Relaxed structures from a DFT study of one Mo atom on free-standing pristine monolayer 1H-MoTe2

They can include metastable forms and reference structures, such as a clean host or a free molecule. Learned potentials proposed many of the starting structures, and made any amorphous part.

A slab (22 Mo and 42 Te atoms, net moment 4 μB), relaxed in r2SCAN+rVV10:
64
Lattice="15.928 3.0653 0 -10.6187 12.2614 0 0 0 18" pbc="T T F"
Te 1.761 1.021 6.14
Te 5.312 1.021 6.116
Te -3.544 4.094 6.115
Te -0.006 4.077 6.134
Te 3.534 4.091 6.111
Te 7.075 4.086 6.11
Te 10.614 4.085 6.112
Te 14.159 4.085 6.14
Te 1.76 7.146 6.12
Te -5.316 7.163 6.12
Te -1.775 7.151 6.125
Te 5.305 7.155 6.11
Te 8.849 7.154 6.109
Te -7.091 10.227 6.133
Te -3.544 10.221 6.126
Te -0.002 10.218 6.126
Te 3.531 10.214 6.114
Te 7.079 10.218 6.111
Te -1.764 13.282 6.12
Te 1.777 13.286 6.134
Te 5.306 13.289 6.14
Mo -0.005 2.044 7.944
Mo 7.083 2.044 7.91
Mo 10.619 2.047 7.921
Mo 3.553 2.056 7.904
Mo -1.776 5.108 7.923
Mo 1.767 5.105 7.92
Mo 5.306 5.112 7.905
Mo 8.844 5.11 7.906
Mo 12.368 5.12 7.904
Mo -3.544 8.177 7.919
Mo -0.004 8.172 7.919
Mo 3.533 8.169 7.91
Mo 7.078 8.173 7.905
Mo 10.612 8.181 7.91
Mo -8.852 11.241 7.944
Mo -5.315 11.243 7.923
Mo -1.772 11.242 7.92
Mo 1.769 11.238 7.923
Mo 5.306 11.219 7.903
Mo 8.841 11.243 7.92
Mo 3.537 14.305 7.944
Te 1.78 1.031 9.741
Te 5.316 1.031 9.712
Te -0.003 4.098 9.728
Te 3.547 4.094 9.71
Te 7.076 4.091 9.702
Te 10.606 4.095 9.71
Te 14.14 4.095 9.742
Te -5.316 7.153 9.712
Te -1.776 7.154 9.717
Te 1.768 7.151 9.713
Te 5.309 7.152 9.702
Te 8.844 7.152 9.703
Te 12.373 7.159 9.712
Te -7.075 10.214 9.728
Te -3.541 10.221 9.716
Te -0.004 10.215 9.716
Te 3.537 10.205 9.712
Te 7.075 10.206 9.709
Te -1.772 13.287 9.714
Te 1.758 13.279 9.728
Te 5.306 13.267 9.74
Mo 15.923 3.063 11.891

A slab (22 Mo and 42 Te atoms, net moment 4 μB), relaxed in r2SCAN+rVV10:
64
Lattice="15.928 3.0653 0 -10.6187 12.2614 0 0 0 18" pbc="T T F"
Te 5.31 1.056 6.234
Te -3.541 4.119 6.23
Te -0.007 4.114 6.238
Te 3.539 4.113 6.235
Te 7.078 4.117 6.229
Te 10.619 4.121 6.229
Te 14.153 4.121 6.232
Te -5.317 7.188 6.237
Te -1.777 7.191 6.232
Te 1.766 7.177 6.233
Te 5.309 7.185 6.229
Te 8.846 7.186 6.228
Te 3.546 10.248 6.235
Te 7.079 10.247 6.233
Te -3.544 10.258 6.238
Te 0.006 10.252 6.233
Te -1.772 13.315 6.229
Te 1.773 13.319 6.236
Te 1.767 1.04 6.282
Te -7.093 10.258 6.281
Te 5.32 13.321 6.283
Mo -0.035 2.082 8.042
Mo 3.569 2.084 8.042
Mo 7.08 2.075 8.029
Mo 10.612 2.076 8.025
Mo -1.776 5.149 8.027
Mo 1.767 5.134 8.033
Mo 5.309 5.144 8.025
Mo 8.847 5.142 8.023
Mo 12.387 5.142 8.029
Mo -3.545 8.212 8.034
Mo -0.002 8.206 8.027
Mo 3.534 8.2 8.027
Mo 7.078 8.206 8.029
Mo 10.619 8.203 8.026
Mo 5.317 11.238 8.042
Mo 8.837 11.244 8.042
Mo -5.29 11.296 8.043
Mo -1.764 11.273 8.028
Mo 1.776 11.273 8.033
Mo 3.516 14.361 8.041
Mo -8.849 11.272 8.094
Te 5.329 1.067 9.848
Te -3.544 4.121 9.825
Te -0.014 4.135 9.83
Te 3.548 4.135 9.831
Te 7.081 4.123 9.82
Te 10.612 4.121 9.82
Te 14.135 4.131 9.849
Te -5.303 7.169 9.83
Te -1.773 7.19 9.826
Te 1.764 7.181 9.824
Te 5.308 7.182 9.823
Te 8.848 7.18 9.821
Te 0.004 10.249 9.824
Te 3.53 10.231 9.831
Te 7.078 10.225 9.849
Te -3.522 10.253 9.831
Te -1.769 13.317 9.825
Te 1.75 13.316 9.83
Te 1.768 1.123 9.863
Te -7.022 10.217 9.866
Te 5.247 13.28 9.861
Mo -8.858 11.273 11.772

A slab (22 Mo and 42 Te atoms), relaxed in r2SCAN+rVV10:
64
Lattice="15.928 3.0653 0 -10.6187 12.2614 0 0 0 18" pbc="T T F"
Te 1.587 13.185 7.046
Te 0.013 4.287 7.076
Te -6.9 10.126 7.076
Te 1.78 1.037 7.244
Te -3.52 4.1 7.199
Te 3.527 4.121 7.209
Te 7.049 4.085 7.207
Te 10.592 4.057 7.203
Te 14.133 4.152 7.242
Te -5.278 7.117 7.197
Te 8.866 7.127 7.21
Te -1.782 7.183 7.195
Te 1.788 7.204 7.197
Te 5.319 7.179 7.207
Te -3.504 10.212 7.193
Te -0.026 10.19 7.193
Te 3.519 10.243 7.202
Te 7.123 10.204 7.208
Te 5.372 13.233 7.235
Te -5.323 13.263 7.197
Te -1.823 13.278 7.204
Mo 7.035 2.031 9
Mo 3.586 2.08 9
Mo -0.026 2.496 9
Mo 5.292 5.139 9
Mo 8.833 5.075 9
Mo 12.308 5.143 9
Mo -1.738 5.155 9
Mo 1.741 5.175 9
Mo -7.006 8.176 9
Mo -3.539 8.18 9
Mo -0.008 8.172 9
Mo 3.541 8.215 9
Mo 7.113 8.171 9
Mo 10.648 8.16 9
Mo -8.463 10.997 9
Mo -5.277 11.193 9
Mo -1.766 11.232 9
Mo 1.701 11.246 9
Mo 5.323 11.165 9
Mo 3.092 14.033 9
Mo -0.034 14.253 9
Mo 5.246 15.289 8.999
Te 1.78 1.036 10.756
Te -3.52 4.101 10.801
Te 3.526 4.121 10.791
Te 7.049 4.085 10.793
Te 10.592 4.057 10.798
Te 14.132 4.151 10.758
Te -5.278 7.117 10.803
Te 8.866 7.127 10.79
Te -1.782 7.183 10.805
Te 1.788 7.204 10.802
Te 5.319 7.179 10.792
Te -3.504 10.212 10.807
Te -0.026 10.19 10.807
Te 3.519 10.242 10.798
Te 7.123 10.205 10.791
Te 5.372 13.233 10.764
Te -5.323 13.263 10.803
Te -1.823 13.277 10.796
Te 0.013 4.287 10.924
Te -6.9 10.126 10.924
Te 1.587 13.184 10.954

A slab (22 Mo and 42 Te atoms, net moment 2 μB), relaxed in r2SCAN+rVV10:
64
Lattice="15.928 3.0653 0 -10.6187 12.2614 0 0 0 18" pbc="T T F"
Te -0.039 4.258 6.492
Te -6.962 10.101 6.507
Te 14.068 4.037 6.608
Te -5.287 7.085 6.615
Te 12.376 7.14 6.643
Te -1.796 7.218 6.633
Te 5.208 13.19 6.579
Te 7.006 4.046 6.719
Te 10.582 4.081 6.689
Te 5.251 7.105 6.679
Te 8.807 7.103 6.66
Te 1.744 7.15 6.709
Te -3.562 10.241 6.703
Te -0.023 10.24 6.688
Te 3.512 10.185 6.695
Te 7.06 10.168 6.66
Te -1.814 13.288 6.708
Te 1.729 13.266 6.677
Te 5.163 1.025 6.831
Te 3.452 3.968 6.836
Te 1.65 0.95 6.939
Mo -0.272 2.347 8.33
Mo -8.776 10.837 8.316
Mo 12.398 5.107 8.443
Mo -1.793 5.175 8.415
Mo 10.596 8.14 8.438
Mo 5.304 11.237 8.445
Mo 8.896 11.171 8.409
Mo 7.044 2.007 8.525
Mo 1.653 5.096 8.504
Mo 5.252 5.112 8.514
Mo 8.804 5.087 8.482
Mo 7.039 8.125 8.458
Mo -3.57 8.153 8.451
Mo -0.044 8.198 8.474
Mo 3.522 8.155 8.499
Mo -5.382 11.175 8.506
Mo -1.784 11.246 8.502
Mo 1.751 11.247 8.491
Mo 3.488 14.246 8.484
Mo -0.01 14.295 8.492
Mo 3.42 1.971 8.742
Mo 0.879 0.517 9.506
Te -3.542 4.098 10.223
Te -5.319 7.101 10.248
Te 7.092 10.191 10.216
Te -0.101 4.126 10.307
Te 7.042 4.076 10.299
Te 10.616 4.104 10.256
Te 14.16 4.073 10.306
Te 3.461 4.169 10.338
Te 8.828 7.137 10.256
Te -1.808 7.163 10.26
Te 1.711 7.166 10.278
Te 5.289 7.155 10.303
Te -7.112 10.107 10.282
Te -3.566 10.174 10.27
Te -0.017 10.221 10.291
Te 3.545 10.219 10.267
Te -1.774 13.278 10.308
Te 1.745 13.273 10.307
Te 5.305 13.271 10.321
Te -5.281 13.182 10.354
Te 2.272 1.303 11.508

A slab (22 Mo and 42 Te atoms, net moment 2 μB), relaxed in r2SCAN+rVV10:
64
Lattice="15.928 3.0653 0 -10.6187 12.2614 0 0 0 18" pbc="T T F"
Te 0.011 4.236 7.092
Te -5.183 7.107 7.097
Te 3.361 10.16 7.1
Te 1.571 13.215 7.105
Te 5.083 13.184 7.123
Te 1.835 1.11 7.241
Te 5.333 1.088 7.163
Te -3.505 4.077 7.213
Te 10.624 4.109 7.199
Te 3.549 4.17 7.214
Te 7.073 4.161 7.218
Te -1.748 7.169 7.206
Te 1.774 7.181 7.199
Te 5.321 7.239 7.187
Te 8.861 7.212 7.218
Te -3.538 10.217 7.203
Te -0.072 10.207 7.18
Te -6.995 10.276 7.236
Te -1.828 13.31 7.218
Te 14.251 4.048 7.3
Te 7.08 10.363 7.299
Mo 3.664 2.132 9
Mo 7.045 2.103 9
Mo 10.583 2.061 9
Mo 0.109 2.41 9
Mo -1.728 5.123 9
Mo 12.391 5.105 9
Mo 1.726 5.172 9
Mo 5.303 5.23 9
Mo 8.877 5.151 9
Mo -6.722 8.125 9
Mo -3.525 8.146 9
Mo 0.012 8.201 9
Mo 3.531 8.22 9
Mo 7.072 8.225 9
Mo 10.665 8.217 9
Mo 4.916 11.13 9
Mo -1.782 11.231 9
Mo 1.672 11.218 9
Mo -5.208 11.364 9
Mo -10.342 12.046 9
Mo 7.014 12.651 9
Mo 3.213 14.058 9
Te 14.251 4.047 10.7
Te 7.08 10.363 10.701
Te 1.835 1.109 10.759
Te 5.333 1.088 10.837
Te -3.504 4.076 10.786
Te 10.624 4.109 10.801
Te 3.549 4.17 10.786
Te 7.073 4.161 10.782
Te -1.748 7.169 10.794
Te 1.774 7.181 10.801
Te 5.321 7.239 10.814
Te 8.861 7.211 10.782
Te -3.538 10.217 10.797
Te -0.072 10.207 10.82
Te -6.995 10.276 10.764
Te -1.828 13.31 10.781
Te 0.011 4.236 10.908
Te -5.183 7.107 10.903
Te 3.36 10.16 10.9
Te 1.571 13.215 10.895
Te 5.083 13.184 10.877

A slab (21 Mo and 42 Te atoms), relaxed in r2SCAN+rVV10:
63
Lattice="15.928 3.0653 0 -10.6187 12.2614 0 0 0 18" pbc="T T F"
Te -5.187 7.104 7.104
Te 3.41 10.183 7.104
Te 5.266 1.046 7.226
Te 1.763 1.107 7.206
Te -3.526 4.082 7.212
Te -0.002 4.121 7.174
Te 7.055 4.138 7.214
Te 10.594 4.11 7.207
Te 14.168 4.097 7.213
Te 3.54 4.151 7.169
Te -1.741 7.159 7.196
Te 1.763 7.153 7.215
Te 5.311 7.229 7.2
Te 8.838 7.215 7.209
Te -3.487 10.192 7.164
Te -0.034 10.232 7.201
Te -6.961 10.252 7.184
Te -1.822 13.308 7.203
Te 1.672 13.272 7.176
Te 5.173 13.316 7.19
Te 7.078 10.397 7.311
Mo -0.026 2.139 9
Mo 7.049 2.082 9
Mo 10.569 2.052 9
Mo 3.531 2.172 9
Mo -1.755 5.134 9
Mo 1.766 5.102 9
Mo 12.381 5.105 9
Mo 5.283 5.189 9
Mo 8.839 5.162 9
Mo -6.729 8.131 9
Mo -3.516 8.163 9
Mo -0.003 8.195 9
Mo 3.523 8.22 9
Mo 7.073 8.242 9
Mo 10.638 8.209 9
Mo -5.159 11.224 9
Mo -1.795 11.249 9
Mo 1.734 11.236 9
Mo 4.956 11.195 9
Mo 7.075 12.728 9
Mo 3.367 14.298 9
Te 7.078 10.397 10.689
Te 5.266 1.046 10.774
Te 1.763 1.107 10.794
Te -3.526 4.081 10.788
Te -0.002 4.12 10.826
Te 7.055 4.137 10.786
Te 10.594 4.11 10.793
Te 14.168 4.097 10.787
Te 3.54 4.151 10.831
Te -1.741 7.159 10.804
Te 1.763 7.153 10.785
Te 5.311 7.229 10.8
Te 8.838 7.214 10.791
Te -3.487 10.192 10.836
Te -0.034 10.232 10.799
Te -6.961 10.252 10.816
Te -1.821 13.308 10.797
Te 1.672 13.272 10.824
Te 5.173 13.316 10.81
Te -5.187 7.104 10.896
Te 3.41 10.183 10.896
